Relaxed structures from a DFT study of the gas-phase reaction Hf(CH3O)(MeCp)2(CH3) + cyclo[NHSiH2NHSiH2] → Hf(cyclo[NSiH2NHSiH2])(CH3O)(MeCp)(CH3) + MeCpH; second reactant: a molecular model of a silazane ring of two Si, surface modeled: silicon nitride, MeCpH: 1-methylcyclopentadiene

They can include metastable forms and fragments. Learned potentials proposed many of the starting structures.

A free molecule (8 C, 18 H, 1 Hf, 2 N, 1 O and 2 Si atoms, singlet), relaxed in ωB97X-D3(BJ):
32
pbc="F F F"
Hf -0.411 0.526 -0.239
C 0.584 2.523 -0.016
H 0.225 3.272 -0.744
H 1.683 2.477 -0.11
H 0.361 2.915 0.994
C 2.687 -0.66 -1.387
H 3.011 0.174 -0.743
H 3.372 -0.698 -2.249
H 2.811 -1.595 -0.822
C 1.261 -0.493 -1.841
C 0.713 0.645 -2.492
H 1.26 1.55 -2.755
C -0.665 0.405 -2.732
H -1.364 1.097 -3.204
C -0.979 -0.88 -2.223
H -1.96 -1.356 -2.238
C 0.211 -1.433 -1.679
H 0.305 -2.405 -1.193
C -3.62 0.955 0.382
H -3.936 1.986 0.618
H -4.111 0.649 -0.559
H -3.975 0.291 1.19
O -2.231 0.885 0.266
N 0.279 -0.516 1.375
Si -0.561 -0.625 2.896
H -1.914 -1.243 2.814
H -0.716 0.66 3.632
N 0.695 -1.669 3.481
H 0.89 -2.108 4.361
Si 1.53 -1.552 1.969
H 1.677 -2.833 1.217
H 2.887 -0.943 2.032
